Relaxed structures: BaSrZnAs2

In BaSrZnAs2, every Zn atom was replaced by Be or Cu. Each began in the structure of BaSrZnAs2, and the atoms and the lattice relaxed within its symmetry.

BaSrZnAs2 (Cmc21), relaxed in PBEsol (our DFT code):
{"group": "Cmc2_1", "cell": {"a": 4.377, "b": 16.902, "c": 7.517}, "sites": [["As", "4a", 0, 0.16, 0.4144], ["As", "4a", 0, 0.4411, 0.4794], ["Ba", "4a", 0, 0.2065, 0.0057], ["Sr", "4a", 0, 0.0298, 0.6865], ["Zn", "4a", 0, 0.4114, 0.837]]}

BaSrZnAs2 (Cmc21), relaxed in HSE12s+SOC (our DFT code):
{"group": "Cmc2_1", "cell": {"a": 4.432, "b": 17.171, "c": 7.633}, "sites": [["As", "4a", 0, 0.1598, 0.4146], ["As", "4a", 0, 0.4419, 0.479], ["Ba", "4a", 0, 0.2054, 0.0064], ["Sr", "4a", 0, 0.0297, 0.6854], ["Zn", "4a", 0, 0.4111, 0.8377]]}

BaSrZnAs2 (Cmc21), relaxed in rev-vdW-DF2 (CP2K):
{"group": "Cmc2_1", "cell": {"a": 4.447, "b": 17.256, "c": 7.547}, "sites": [["As", "4a", 0, 0.1613, 0.4201], ["As", "4a", 0, 0.4407, 0.4757], ["Ba", "4a", 0, 0.205, 0.0016], ["Sr", "4a", 0, 0.0279, 0.6842], ["Zn", "4a", 0, 0.4098, 0.8415]]}

BaSrBeAs2 (Cmc21), relaxed in PBEsol (our DFT code):
{"group": "Cmc2_1", "cell": {"a": 4.102, "b": 15.98, "c": 8.474}, "sites": [["As", "4a", 0, 0.1509, 0.8925], ["As", "4a", 0, 0.4436, 0.9397], ["Ba", "4a", 0, 0.2078, 0.5241], ["Be", "4a", 0, 0.4185, 0.3921], ["Sr", "4a", 0, 0.0229, 0.1745]]}

BaSrBeAs2 (Cmc21), relaxed in HSE06 (our DFT code):
{"group": "Cmc2_1", "cell": {"a": 4.15, "b": 16.146, "c": 8.609}, "sites": [["As", "4a", 0, 0.1505, 0.8929], ["As", "4a", 0, 0.4443, 0.9374], ["Ba", "4a", 0, 0.2066, 0.5222], ["Be", "4a", 0, 0.4192, 0.3961], ["Sr", "4a", 0, 0.0215, 0.1744]]}

BaSrBeAs2 (Cmc21), relaxed in HSE12s+SOC (our DFT code):
{"group": "Cmc2_1", "cell": {"a": 4.15, "b": 16.151, "c": 8.612}, "sites": [["As", "4a", 0, 0.1505, 0.893], ["As", "4a", 0, 0.4445, 0.9373], ["Ba", "4a", 0, 0.2065, 0.522], ["Be", "4a", 0, 0.4191, 0.3963], ["Sr", "4a", 0, 0.0214, 0.1745]]}

BaSrCuAs2 (Cmc21), relaxed in r2SCAN (our DFT code) (doubtful: it relaxed to a cell whose proportions differ from the given one's by over 8%):
{"group": "Cmc2_1", "cell": {"a": 4.276, "b": 17.89, "c": 7.639}, "sites": [["As", "4a", 0, 0.1488, 0.0843], ["As", "4a", 0, 0.4258, 0.0051], ["Ba", "4a", 0, 0.2144, 0.4843], ["Cu", "4a", 0, 0.3852, 0.7054], ["Sr", "4a", 0, 0.0218, 0.7979]]}

BaSrCuAs2 (Cmc21), relaxed in HSE06 (our DFT code) (doubtful: this method may have relaxed the cell to another structure than the given one):
{"group": "Cmc2_1", "cell": {"a": 4.352, "b": 17.653, "c": 7.587}, "sites": [["As", "4a", 0, 0.1502, 0.4121], ["As", "4a", 0, 0.4293, 0.4952], ["Ba", "4a", 0, 0.2119, 0.0096], ["Cu", "4a", 0, 0.389, 0.8064], ["Sr", "4a", 0, 0.0225, 0.6997]]}

BaSrCuAs2 (Cmc21), relaxed in HSE12s+SOC (our DFT code) (doubtful: this method may have relaxed the cell to another structure than the given one):
{"group": "Cmc2_1", "cell": {"a": 4.368, "b": 17.593, "c": 7.591}, "sites": [["As", "4a", 0, 0.1505, 0.088], ["As", "4a", 0, 0.4299, 0.0059], ["Ba", "4a", 0, 0.2119, 0.4906], ["Cu", "4a", 0, 0.3904, 0.6916], ["Sr", "4a", 0, 0.0227, 0.801]]}

BaSrCuAs2 (Cmc21), relaxed in rev-vdW-DF2 (CP2K):
{"group": "Cmc2_1", "cell": {"a": 4.408, "b": 16.908, "c": 7.574}, "sites": [["As", "4a", 0, 0.1518, 0.4061], ["As", "4a", 0, 0.4397, 0.4869], ["Ba", "4a", 0, 0.2119, 0.0051], ["Cu", "4a", 0, 0.4092, 0.8304], ["Sr", "4a", 0, 0.0275, 0.6945]]}
